Relaxed structures from a DFT study of an N dangling bond (backed by two Si) near the interface of Si3N4 on the polar faces of Al0.25Ga0.75N

They can include metastable forms and reference structures, such as a clean host or a free molecule. Learned potentials proposed many of the starting structures, and made any amorphous part.

A reaction's end (Al20Ga55H22N146Si50, net moment 1 μB), relaxed in HSE06:
293
Lattice="11.4786 0 0 -0.4415 11.4701 0 -0.3003 -0.2072 23.7841" pbc="T T T"
H 7.342 10.34 0.047
N 0.02 6.623 0.535
N 9.153 4.394 0.685
N 10.073 1.214 0.837
N 6.934 1.989 0.828
N 3.795 2.712 0.819
N 0.729 3.497 0.826
N 6.065 5.025 0.762
N 4.278 11.075 0.767
N 8.28 7.37 0.92
N 5.212 8.043 0.918
N 2.084 8.904 0.858
N 10.512 9.697 0.882
N 1.596 0.421 0.998
N 3.073 5.8 0.972
N 7.442 10.419 1.046
Ga 8.788 2.499 1.341
Ga 10.118 7.861 1.337
Ga 3.318 0.893 1.443
Al 0.328 1.659 1.404
Ga 5.583 3.248 1.435
Ga 10.94 4.857 1.389
Ga 7.822 5.571 1.441
Ga 1.758 7.048 1.38
Al 0.794 10.194 1.447
Ga 6.482 0.201 1.468
Ga 2.525 4.088 1.452
Al 4.733 6.273 1.457
Ga 3.861 9.324 1.5
Al 9.212 10.987 1.452
Ga 6.961 8.621 1.552
N 0.34 1.757 3.332
N 8.716 2.53 3.32
N 10.938 4.834 3.31
N 10.079 7.829 3.304
N 9.186 10.904 3.345
N 6.5 0.216 3.385
N 3.472 0.953 3.39
N 5.633 3.314 3.36
N 2.55 4.05 3.404
N 7.799 5.549 3.367
N 4.803 6.324 3.377
N 1.709 7.108 3.378
N 3.873 9.32 3.426
N 0.833 10.07 3.356
N 6.917 8.609 3.461
Ga 1.66 0.443 3.935
Al 3.016 5.823 3.921
Ga 10.066 1.241 3.957
Ga 6.958 2.015 3.993
Ga 3.864 2.75 4.003
Ga 0.78 3.517 3.986
Ga 9.175 4.297 3.975
Al 6.068 5.059 3.982
Ga -0.058 6.596 3.997
Ga 8.308 7.341 3.985
Al 5.189 8.073 4.022
Al 2.113 8.849 4.009
Ga 10.526 9.627 3.97
Ga 7.419 10.42 4.014
Ga 4.311 11.14 4.051
N 1.679 0.453 5.91
N 10.073 1.226 5.916
N 6.958 1.952 5.938
N 3.875 2.746 5.939
N 0.758 3.543 5.939
N 9.234 4.301 5.92
N 6.089 5.035 5.864
N 2.982 5.835 5.85
N -0.049 6.551 5.948
N 8.316 7.356 5.921
N 5.173 8.122 5.9
N 2.149 8.844 5.909
N 10.521 9.639 5.915
N 7.391 10.449 5.953
N 4.349 11.124 5.996
Ga 8.745 2.497 6.53
Ga 2.55 4.048 6.534
Al 10.967 4.798 6.538
Ga 7.854 5.556 6.509
Ga 4.754 6.314 6.521
Al 1.705 7.086 6.495
Ga 10.096 7.862 6.548
Ga 6.955 8.633 6.521
Al 3.877 9.356 6.533
Al 6.522 0.204 6.562
Ga 3.433 0.959 6.579
Ga 0.367 1.732 6.565
Ga 5.642 3.259 6.555
Ga 0.818 10.139 6.565
Ga 9.193 10.912 6.554
N 10.981 4.784 8.43
N 7.814 5.548 8.44
N 1.716 7.085 8.383
N 3.914 9.322 8.42
N 6.521 0.208 8.456
N 3.413 0.994 8.537
N 0.407 1.694 8.536
N 8.744 2.497 8.467
N 5.617 3.28 8.504
N 2.601 4.001 8.491
N 4.816 6.308 8.478
N 10.095 7.9 8.486
N 6.935 8.617 8.46
N 0.838 10.182 8.533
N 9.2 10.907 8.504
Ga 9.188 4.307 9.034
Ga -0.047 6.595 9.033
Ga 8.304 7.351 9.027
Al 5.213 8.082 9.036
Ga 10.078 1.228 9.114
Ga 6.968 1.993 9.101
Al 3.885 2.751 9.115
Ga 0.834 3.508 9.138
Al 6.096 5.028 9.06
Ga 3.012 5.808 9.095
Ga 2.146 8.846 9.113
Ga 7.417 10.4 9.094
Ga 4.296 11.125 9.079
Al 1.707 0.447 9.176
Ga 10.549 9.685 9.197
N 6.125 4.993 10.949
N 8.34 7.372 10.931
N 5.211 8.078 10.919
N 3.898 2.756 11.01
N 9.191 4.31 10.954
N 2.964 5.834 11.039
N -0.019 6.633 10.954
N 4.259 11.038 11.016
N 1.682 0.445 11.097
N 10.063 1.289 11.053
N 7.032 1.973 11.064
N 0.818 3.49 11.133
N 2.179 8.793 11.074
N 7.427 10.403 11.052
N 10.555 9.746 11.212
Ga 10.965 4.857 11.528
Ga 6.463 0.159 11.594
Al 0.347 1.702 11.649
Al 8.781 2.575 11.57
Ga 5.665 3.221 11.631
Ga 7.857 5.612 11.589
Ga 4.781 6.267 11.558
Ga 10.097 7.891 11.605
Ga 6.983 8.589 11.567
Al 3.924 9.254 11.607
Ga 3.471 0.958 11.717
Al 1.669 7.062 11.676
Ga 2.604 4.052 11.786
Ga 9.129 11.02 11.756
Ga 0.945 10.105 11.859
H 0.224 1.515 13.227
H 3.71 1.118 13.293
N 6.108 0.022 13.427
N 8.935 2.946 13.37
N 5.026 6.101 13.448
N 10.801 5.188 13.454
N 8.082 5.762 13.501
N 1.399 7.14 13.548
N 9.997 7.801 13.495
N 6.99 8.273 13.453
N 4.072 8.673 13.552
N 5.59 3.135 13.728
N 2.968 4.282 13.656
N 9.03 -0.004 13.792
N 1.616 9.814 13.783
H 6.563 3.389 13.929
H -0.009 4.527 13.873
Si 9.156 4.557 13.929
H 4.269 9.607 13.944
Si 8.403 7.403 14.008
Si 5.502 7.608 14.041
Si -0.208 6.829 14.113
Si 4.571 4.651 14.207
H 0.483 2.663 14.292
Si 2.4 8.327 14.307
H 9.337 10.977 14.336
Si 5.636 1.355 14.456
Si 8.857 1.721 14.545
Si 6.971 11.188 14.485
N 0.586 3.391 15.007
N 7.287 1.385 15.147
Si 2.202 3.914 15.126
Si 0.947 10.598 15.07
N 1.578 0.802 15.325
N 10.718 10.643 15.449
N 9.216 4.302 15.596
N 10.137 1.837 15.709
N 3.407 2.758 15.7
N 8.473 7.847 15.713
N 4.687 0.485 15.766
N 5.701 7.656 15.75
N 6.605 10.179 15.786
N 4.733 4.852 15.933
N -0.373 6.782 15.862
Si -0.056 0.805 16.046
Si 10.641 3.456 16.014
N 2.825 8.037 16.001
Si 3.054 1.193 16.12
H 9.059 5.097 16.199
N 1.972 5.256 16.259
Si 7.047 8.588 16.289
Si 9.82 7.577 16.741
Si 4.389 7.939 16.744
N 1.304 10.02 16.712
Si 4.579 3.362 16.826
Si 5.285 10.873 16.772
H 6.453 2.06 16.924
Si 3.473 5.408 17.046
Si 0.511 5.753 17.003
Si -0.355 10.199 17.082
N 11.085 4.229 17.449
Si 2.518 9.165 17.431
N 4.249 9.586 17.364
N 5.732 2.382 17.574
N -0.119 0.323 17.749
H 6.82 6.065 17.706
N 2.605 1.378 17.757
N 10.324 8.92 17.753
N 9.414 6.437 17.945
N 6.843 0.128 18.023
N 4.08 6.713 17.951
N 7.084 8.773 18.003
N 3.557 4.026 18.052
H 2.038 0.649 18.161
H 8.749 2.192 18.279
N 0.616 6.749 18.439
Si 7.942 6.012 18.658
Si 7.38 10.372 18.715
N 9.614 2.231 18.808
Si 2.735 2.748 18.765
Si 10.06 3.907 18.869
Si 5.905 1.294 19.005
Si 10.372 0.731 19.117
N 8.366 4.453 19.211
Si 10.582 6.519 19.232
N 2.123 8.851 19.171
N 8.999 10.7 19.259
Si 10.124 9.322 19.451
Si 6.521 8.14 19.569
Si 4.288 6.291 19.671
N 5.017 -0.076 19.817
N 1.395 3.08 19.794
Si 1.614 7.276 19.782
N 3.901 2.267 19.918
N 10.946 4.971 19.918
N 5.441 4.906 20.043
N 2.584 5.883 20.131
N 7.51 6.875 20.109
N 4.914 7.937 20.122
N 6.441 2.475 20.248
N 9.905 7.8 20.157
N 6.673 9.765 20.172
N 2.183 0.33 20.321
Si 7.122 4.064 20.3
N -0.016 9.919 20.407
Si 1.727 10.077 20.4
Si 1.15 4.671 20.465
Si 3.805 0.723 20.643
Si 4.923 3.36 20.614
N 11.03 1.035 20.719
Si 4.806 9.742 20.651
Si 1.157 1.627 20.805
H -0.365 10.773 20.857
Si 8.709 7.388 21.323
H 0.142 8.211 21.349
N 0.693 7.355 21.394
N 3.147 9.892 21.51
H 7.724 0.922 21.608
Si 7.285 10.099 21.777
N 8.435 0.272 21.955
N 7.336 4.313 22.051
N 0.77 4.804 22.18
N 9.543 6.016 22.205
N 8.207 8.742 22.198
N 4.093 0.947 22.328
Si 9.986 1.151 22.257
N 1.663 2.279 22.344
N 4.506 3.628 22.265
N 5.541 10.152 22.259
N 10.101 2.996 22.376
H 5.446 6.151 22.398
Si -0.17 6.218 22.488
Si 8.961 4.373 22.685
Si 5.746 4.759 22.782
Si 4.047 10.816 22.793
Si 3.387 2.403 22.875
Si 0.342 3.302 22.877
H 6.596 1.749 23.594
H 1.843 8.689 23.621
H 10.141 9.526 23.645
H 7.932 7.336 23.695
H 4.946 7.891 23.684

A reaction's end (Al20Ga55H22N146Si50, net moment 1 μB), relaxed in HSE06:
293
Lattice="11.4786 0 0 -0.4415 11.4701 0 -0.3003 -0.2072 23.7841" pbc="T T T"
H 7.258 10.308 0.04
N 10.162 1.264 0.467
N 0.045 6.644 0.52
N 9.181 4.416 0.678
N 6.999 1.968 0.801
N 3.846 2.713 0.831
N 0.794 3.549 0.849
N 6.101 5.023 0.757
N 2.119 8.908 0.845
N 10.555 9.702 0.816
N 4.291 11.072 0.77
N 8.311 7.375 0.927
N 5.25 8.044 0.92
N 1.624 0.43 0.951
N 3.111 5.815 0.967
N 7.459 10.421 1.019
Al 0.396 1.705 1.337
Ga 8.747 2.513 1.251
Ga 10.142 7.869 1.325
Al 9.246 11.001 1.3
Ga 6.519 0.275 1.439
Ga 3.353 0.899 1.435
Ga 5.698 3.188 1.393
Ga 10.962 4.878 1.387
Ga 7.843 5.578 1.438
Ga 1.792 7.055 1.37
Al 0.834 10.202 1.421
Ga 2.604 4.101 1.469
Al 4.776 6.27 1.451
Ga 3.899 9.325 1.501
Ga 6.993 8.624 1.559
N 9.225 10.95 3.225
N 0.355 1.768 3.262
N 8.787 2.527 3.259
N 10.966 4.855 3.303
N 10.106 7.851 3.288
N 0.86 10.085 3.326
N 6.521 0.21 3.379
N 3.491 0.96 3.38
N 5.665 3.325 3.352
N 2.584 4.061 3.412
N 7.829 5.553 3.365
N 4.833 6.333 3.374
N 1.735 7.118 3.368
N 3.897 9.324 3.424
N 6.95 8.619 3.462
Ga 1.681 0.458 3.91
Ga 10.097 1.253 3.935
Ga 6.999 2.02 3.931
Ga 9.206 4.295 3.949
Al 3.046 5.837 3.918
Ga 10.543 9.658 3.924
Ga 3.908 2.759 3.988
Ga 0.806 3.53 3.958
Al 6.093 5.059 3.972
Ga -0.032 6.616 3.987
Ga 8.336 7.346 3.975
Al 5.217 8.082 4.017
Al 2.136 8.86 3.995
Ga 7.455 10.442 3.969
Ga 4.338 11.147 4.038
N 3 5.849 5.846
N 1.692 0.468 5.885
N 10.097 1.233 5.889
N 6.987 1.962 5.901
N 3.897 2.754 5.929
N 0.775 3.55 5.914
N 9.253 4.306 5.899
N 6.108 5.046 5.858
N -0.031 6.564 5.938
N 8.337 7.364 5.912
N 5.192 8.133 5.895
N 2.162 8.858 5.896
N 10.533 9.658 5.876
N 7.423 10.461 5.92
N 4.366 11.133 5.986
Al 6.547 0.217 6.529
Ga 8.762 2.504 6.508
Ga 5.669 3.263 6.532
Ga 2.569 4.056 6.515
Al 10.984 4.807 6.519
Ga 7.874 5.562 6.495
Ga 4.774 6.323 6.513
Al 1.722 7.098 6.486
Ga 10.113 7.88 6.529
Ga 6.977 8.649 6.501
Al 3.893 9.368 6.521
Ga 0.829 10.153 6.541
Ga 9.211 10.923 6.539
Ga 3.45 0.969 6.56
Ga 0.384 1.744 6.551
N 6.536 0.219 8.433
N 10.991 4.794 8.415
N 7.826 5.556 8.43
N 1.725 7.098 8.377
N 6.945 8.629 8.445
N 3.921 9.332 8.411
N 3.421 1.004 8.522
N 0.415 1.704 8.522
N 8.756 2.505 8.451
N 5.631 3.287 8.489
N 2.61 4.011 8.477
N 4.826 6.317 8.472
N 10.104 7.915 8.47
N 0.844 10.195 8.514
N 9.21 10.918 8.491
Ga 9.198 4.313 9.024
Al 6.106 5.036 9.047
Ga -0.04 6.606 9.02
Ga 8.312 7.362 9.011
Al 5.222 8.092 9.024
Ga 10.086 1.239 9.104
Ga 6.98 2.001 9.087
Al 3.896 2.761 9.097
Ga 0.842 3.519 9.124
Ga 3.02 5.818 9.084
Ga 2.152 8.86 9.103
Ga 7.425 10.412 9.081
Ga 4.309 11.136 9.06
Al 1.715 0.457 9.161
Ga 10.558 9.697 9.185
N 9.193 4.315 10.948
N 6.126 5.002 10.94
N -0.022 6.644 10.943
N 8.339 7.382 10.919
N 5.208 8.086 10.912
N 10.065 1.298 11.047
N 3.9 2.767 10.997
N 2.961 5.844 11.031
N 7.427 10.413 11.044
N 4.263 11.049 11
N 1.684 0.454 11.084
N 7.036 1.982 11.058
N 0.817 3.499 11.122
N 2.174 8.809 11.07
N 10.554 9.757 11.204
Ga 10.966 4.868 11.52
Ga 6.462 0.169 11.588
Al 0.351 1.711 11.64
Al 8.783 2.581 11.572
Ga 5.667 3.23 11.622
Ga 7.858 5.621 11.576
Ga 4.779 6.272 11.55
Ga 10.094 7.902 11.596
Ga 6.98 8.597 11.559
Al 3.923 9.266 11.594
Ga 3.473 0.968 11.698
Al 1.665 7.074 11.668
Ga 9.128 11.03 11.748
Ga 2.601 4.06 11.774
Ga 0.938 10.119 11.858
H 0.233 1.509 13.218
H 3.709 1.123 13.282
N 6.092 0.025 13.421
N 8.937 2.947 13.379
N 10.792 5.202 13.447
N 5.005 6.103 13.448
N 6.97 8.276 13.446
N 8.072 5.768 13.491
N 1.383 7.158 13.539
N 9.981 7.814 13.489
N 4.048 8.688 13.546
N 5.568 3.138 13.725
N 2.947 4.279 13.651
N 9.014 0.008 13.803
N 1.564 9.834 13.807
H 6.538 3.391 13.94
H -0.021 4.537 13.869
Si 9.149 4.567 13.923
H 4.255 9.62 13.938
Si 8.386 7.41 14
Si 5.479 7.614 14.033
Si -0.224 6.843 14.105
Si 4.547 4.651 14.206
H 0.449 2.65 14.295
Si 2.373 8.349 14.304
Si 5.603 1.354 14.449
H 9.311 10.986 14.355
Si 6.95 11.198 14.485
Si 8.836 1.729 14.562
N 0.553 3.391 14.997
N 7.257 1.393 15.148
Si 2.171 3.907 15.116
Si 0.886 10.604 15.102
N 1.518 0.805 15.376
N 10.662 10.653 15.523
N 9.206 4.321 15.59
N 3.363 2.744 15.701
N 5.677 7.66 15.743
N 8.453 7.855 15.708
N 4.652 0.475 15.764
N 10.098 1.843 15.759
N 6.58 10.186 15.785
N 4.698 4.834 15.938
N -0.392 6.799 15.857
Si 10.619 3.463 16.016
N 2.796 8.052 15.996
Si -0.105 0.809 16.128
Si 3.016 1.184 16.137
H 9.051 5.115 16.194
N 1.941 5.258 16.244
Si 7.023 8.594 16.28
Si 9.796 7.586 16.74
Si 4.36 7.934 16.735
N 1.265 10.018 16.737
Si 4.53 3.345 16.832
Si 5.258 10.869 16.772
H 6.408 2.052 16.931
Si 3.435 5.394 17.043
Si 0.486 5.761 16.996
Si -0.382 10.198 17.142
Si 2.497 9.168 17.433
N 4.229 9.579 17.369
N 11.073 4.222 17.456
N 5.676 2.356 17.577
H 6.825 6.015 17.625
N 2.578 1.36 17.781
N 10.27 8.924 17.787
N -0.157 0.31 17.851
N 9.405 6.431 17.932
N 4.05 6.702 17.935
N 6.814 0.115 18.043
N 7.063 8.771 17.997
N 3.496 4.01 18.053
H 2.002 0.634 18.178
N 0.594 6.766 18.427
H 8.76 2.161 18.465
Si 7.927 5.967 18.601
Si 7.341 10.36 18.742
Si 2.684 2.73 18.793
N 9.654 2.219 18.942
Si 10.073 3.899 18.893
Si 5.868 1.28 19.014
N 8.364 4.421 19.178
Si 10.564 6.525 19.225
N 2.093 8.866 19.171
Si 10.358 0.698 19.264
N 8.945 10.692 19.369
Si 6.48 8.098 19.54
Si 10.071 9.306 19.484
Si 4.264 6.26 19.652
N 4.959 -0.098 19.82
N 1.331 3.05 19.831
Si 1.599 7.282 19.769
N 3.857 2.266 19.943
N 10.945 4.987 19.923
N 5.422 4.891 20.016
N 7.474 6.82 20.046
N 2.558 5.875 20.101
N 4.873 7.904 20.105
N 6.413 2.475 20.22
N 9.858 7.781 20.17
N 6.616 9.716 20.171
Si 7.121 4.048 20.286
N 2.116 0.335 20.36
N -0.065 9.91 20.428
Si 1.679 10.077 20.412
Si 1.145 4.68 20.46
Si 4.912 3.353 20.608
Si 4.721 9.699 20.637
Si 3.757 0.716 20.653
Si 1.116 1.626 20.909
H -0.42 10.728 20.94
N 10.969 0.981 20.973
Si 8.661 7.277 21.295
H 0.128 8.236 21.315
N 0.685 7.385 21.368
N 3.085 9.875 21.512
H 8.433 1.756 21.598
Si 7.146 9.862 21.802
N 7.381 4.326 22.022
N 0.848 4.878 22.177
N 9.571 6.012 22.192
N 8.045 8.527 22.221
N 8.464 -0.089 22.276
N 4.063 0.919 22.329
Si 9.762 1.378 22.317
N 4.531 3.623 22.263
N 5.454 10.038 22.264
N 1.693 2.316 22.392
N 10.235 3.13 22.419
H 5.478 6.122 22.379
Si -0.146 6.252 22.477
Si 9.003 4.406 22.689
H 7.775 0.417 22.849
Si 5.787 4.737 22.785
Si 4.007 10.795 22.804
Si 3.437 2.402 22.895
Si 0.436 3.407 22.909
H 1.89 8.691 23.61
H 10.243 9.488 23.578
H 7.942 7.36 23.7
H 4.986 7.899 23.686

A reaction's end (Al20Ga55H20N146Si50, net moment 1 μB), relaxed in HSE06:
291
Lattice="11.4786 0 0 -0.4415 11.4701 0 -0.3003 -0.2072 23.7841" pbc="T T T"
H 7.203 10.348 0.017
N 10.168 1.206 0.471
N 0.035 6.631 0.528
N 9.17 4.406 0.676
N 6.979 1.989 0.829
N 3.827 2.718 0.831
N 0.748 3.522 0.832
N 6.086 5.031 0.761
N 2.116 8.905 0.844
N 10.554 9.684 0.821
N 4.299 11.08 0.773
N 8.301 7.374 0.918
N 5.237 8.046 0.913
N 1.622 0.421 0.952
N 3.095 5.809 0.963
N 7.454 10.431 0.992
Ga 8.73 2.504 1.243
Ga 10.134 7.859 1.328
Al 9.237 10.968 1.307
Ga 6.526 0.286 1.436
Ga 3.352 0.898 1.432
Al 0.393 1.683 1.356
Ga 5.678 3.201 1.403
Ga 10.948 4.872 1.389
Ga 7.831 5.577 1.437
Ga 1.782 7.054 1.372
Al 0.829 10.193 1.421
Ga 2.574 4.097 1.456
Al 4.76 6.272 1.451
Ga 6.984 8.634 1.538
Ga 3.894 9.333 1.495
N 9.217 10.938 3.227
N 0.348 1.759 3.27
N 8.786 2.52 3.256
N 10.959 4.85 3.304
N 10.098 7.844 3.29
N 0.854 10.08 3.328
N 6.518 0.208 3.38
N 3.485 0.958 3.379
N 5.652 3.328 3.362
N 2.568 4.057 3.403
N 7.821 5.55 3.363
N 4.821 6.333 3.373
N 1.727 7.116 3.369
N 6.943 8.618 3.447
N 3.89 9.325 3.42
Ga 1.679 0.45 3.915
Ga 10.088 1.244 3.939
Ga 6.992 2.019 3.926
Ga 9.197 4.29 3.949
Al 3.036 5.832 3.917
Ga 10.538 9.65 3.927
Ga 3.896 2.758 3.989
Ga 0.796 3.524 3.962
Al 6.083 5.061 3.975
Ga -0.039 6.61 3.99
Ga 8.325 7.345 3.972
Al 5.21 8.083 4.012
Al 2.132 8.857 3.996
Ga 7.446 10.437 3.969
Ga 4.335 11.146 4.036
N 2.995 5.845 5.846
N 1.689 0.463 5.889
N 10.092 1.228 5.892
N 6.983 1.962 5.901
N 3.889 2.752 5.93
N 0.769 3.546 5.918
N 9.248 4.303 5.9
N 6.103 5.046 5.86
N -0.036 6.561 5.94
N 8.331 7.363 5.91
N 5.188 8.132 5.892
N 2.159 8.854 5.897
N 10.53 9.653 5.879
N 7.418 10.457 5.921
N 4.362 11.132 5.986
Al 6.543 0.216 6.529
Ga 8.757 2.501 6.51
Ga 5.664 3.261 6.531
Ga 2.564 4.054 6.52
Al 10.978 4.804 6.522
Ga 7.87 5.561 6.496
Ga 4.769 6.323 6.514
Al 1.718 7.096 6.489
Ga 10.108 7.876 6.531
Ga 6.972 8.646 6.503
Al 3.89 9.367 6.522
Ga 0.826 10.148 6.545
Ga 9.206 10.918 6.542
Ga 3.447 0.967 6.563
Ga 0.38 1.74 6.555
N 6.534 0.217 8.434
N 10.989 4.792 8.418
N 7.825 5.555 8.432
N 1.723 7.097 8.38
N 6.943 8.627 8.448
N 3.92 9.33 8.413
N 3.42 1.002 8.525
N 0.414 1.702 8.526
N 8.755 2.503 8.453
N 5.628 3.286 8.49
N 2.608 4.01 8.481
N 4.824 6.317 8.474
N 10.103 7.912 8.473
N 0.843 10.192 8.518
N 9.209 10.916 8.494
Ga 9.196 4.312 9.028
Al 6.104 5.035 9.05
Ga -0.041 6.604 9.024
Ga 8.311 7.36 9.015
Al 5.22 8.091 9.028
Ga 10.085 1.237 9.107
Ga 6.978 2 9.089
Al 3.895 2.76 9.101
Ga 0.841 3.517 9.129
Ga 3.019 5.816 9.089
Ga 2.151 8.858 9.108
Ga 7.424 10.41 9.084
Ga 4.308 11.135 9.063
Al 1.714 0.455 9.165
Ga 10.557 9.694 9.189
N 6.127 5.002 10.944
N -0.02 6.643 10.948
N 8.341 7.381 10.924
N 5.21 8.086 10.916
N 3.9 2.766 11.001
N 9.194 4.315 10.952
N 2.963 5.843 11.037
N 7.429 10.412 11.047
N 4.264 11.048 11.004
N 1.685 0.452 11.089
N 10.066 1.296 11.051
N 7.037 1.982 11.06
N 0.818 3.498 11.127
N 2.176 8.808 11.076
N 10.555 9.755 11.209
Ga 10.967 4.867 11.525
Ga 6.464 0.169 11.591
Al 0.352 1.71 11.645
Al 8.785 2.58 11.576
Ga 5.667 3.229 11.626
Ga 7.859 5.62 11.582
Ga 4.781 6.273 11.557
Ga 10.096 7.9 11.602
Ga 6.982 8.596 11.564
Al 3.925 9.265 11.6
Ga 3.474 0.967 11.703
Al 1.667 7.073 11.675
Ga 2.603 4.059 11.781
Ga 9.13 11.028 11.752
Ga 0.94 10.118 11.865
H 0.236 1.509 13.224
H 3.708 1.118 13.286
N 6.098 0.026 13.425
N 8.943 2.947 13.383
N 10.797 5.201 13.453
N 8.078 5.769 13.497
N 5.011 6.105 13.454
N 1.389 7.157 13.548
N 9.987 7.814 13.495
N 6.977 8.277 13.452
N 4.054 8.688 13.554
N 5.573 3.139 13.731
N 2.951 4.281 13.658
N 9.021 0.006 13.807
N 1.57 9.832 13.817
H 6.543 3.393 13.943
H -0.016 4.537 13.875
Si 9.154 4.566 13.929
H 4.26 9.62 13.945
Si 8.392 7.411 14.008
Si 5.486 7.615 14.042
Si -0.218 6.843 14.114
Si 4.551 4.653 14.213
H 0.456 2.651 14.304
Si 2.38 8.347 14.314
H 9.318 10.983 14.359
Si 5.612 1.355 14.454
Si 6.957 11.197 14.489
Si 8.845 1.728 14.566
N 0.56 3.391 15.007
Si 2.178 3.91 15.125
Si 0.897 10.602 15.114
N 7.266 1.392 15.151
N 1.529 0.804 15.383
N 10.673 10.652 15.536
N 9.21 4.319 15.595
N 3.372 2.747 15.706
N 8.462 7.859 15.716
N 4.663 0.478 15.769
N 10.105 1.841 15.765
N 5.688 7.661 15.754
N 6.588 10.186 15.789
N 4.702 4.84 15.945
N -0.387 6.799 15.868
Si 10.623 3.462 16.023
N 2.807 8.051 16.006
Si -0.095 0.809 16.136
Si 3.028 1.186 16.141
H 9.051 5.111 16.201
N 1.946 5.258 16.255
Si 7.033 8.597 16.291
Si 4.371 7.936 16.746
Si 4.538 3.349 16.838
Si 9.804 7.589 16.751
N 1.279 10.019 16.753
Si 5.27 10.873 16.779
H 6.417 2.057 16.925
Si 0.49 5.758 17.006
Si 3.441 5.4 17.054
Si -0.369 10.202 17.156
Si 2.509 9.165 17.448
N 4.241 9.583 17.377
N 11.071 4.22 17.464
N 5.69 2.362 17.577
H 6.822 6.039 17.661
N 2.595 1.362 17.786
N 10.286 8.926 17.802
N -0.147 0.316 17.86
N 9.407 6.435 17.942
N 6.845 0.125 18.038
N 4.054 6.709 17.951
N 7.081 8.778 18.008
N 3.503 4.012 18.058
H 2.043 0.624 18.194
N 0.601 6.758 18.439
H 8.755 2.149 18.511
Si 7.932 5.984 18.628
Si 7.365 10.368 18.742
Si 2.688 2.735 18.793
Si 10.067 3.897 18.902
Si 5.905 1.289 19.015
N 9.657 2.216 18.972
N 8.361 4.429 19.191
Si 10.568 6.521 19.231
N 2.112 8.851 19.188
Si 10.377 0.699 19.278
N 8.974 10.689 19.387
Si 10.107 9.301 19.506
Si 6.504 8.12 19.565
Si 4.275 6.281 19.67
N 4.992 -0.069 19.818
N 1.322 3.042 19.822
Si 1.603 7.271 19.786
N 10.941 4.983 19.928
N 3.834 2.288 19.969
N 5.423 4.909 20.026
N 2.564 5.867 20.122
N 7.492 6.841 20.076
N 4.897 7.929 20.12
N 6.404 2.494 20.218
N 9.883 7.776 20.181
N 6.65 9.745 20.181
Si 7.11 4.06 20.291
N 2.149 0.322 20.355
Si 1.724 10.067 20.427
Si 1.135 4.665 20.465
N -0.024 9.893 20.452
Si 4.903 3.368 20.611
Si 3.782 0.731 20.656
Si 4.788 9.74 20.656
Si 1.147 1.612 20.897
N 11.012 0.958 20.978
H -0.377 10.715 20.956
Si 8.675 7.323 21.317
N 0.693 7.361 21.396
H 0.149 8.221 21.351
N 3.148 9.892 21.523
Si 7.26 10.017 21.791
N 8.589 0.099 21.965
N 7.349 4.328 22.03
N 0.781 4.828 22.179
N 9.55 6.001 22.202
N 8.13 8.634 22.207
N 4.07 0.942 22.333
N 4.509 3.645 22.265
N 5.537 10.135 22.27
Si 9.842 1.24 22.382
N 1.676 2.3 22.392
N 10.119 3.024 22.384
H 5.468 6.14 22.389
Si -0.168 6.232 22.488
Si 8.959 4.387 22.687
Si 5.764 4.75 22.789
Si 4.059 10.833 22.809
Si 3.426 2.415 22.894
Si 0.374 3.349 22.892
H 1.886 8.687 23.609
H 10.217 9.464 23.583
H 7.945 7.352 23.693
H 4.967 7.889 23.678
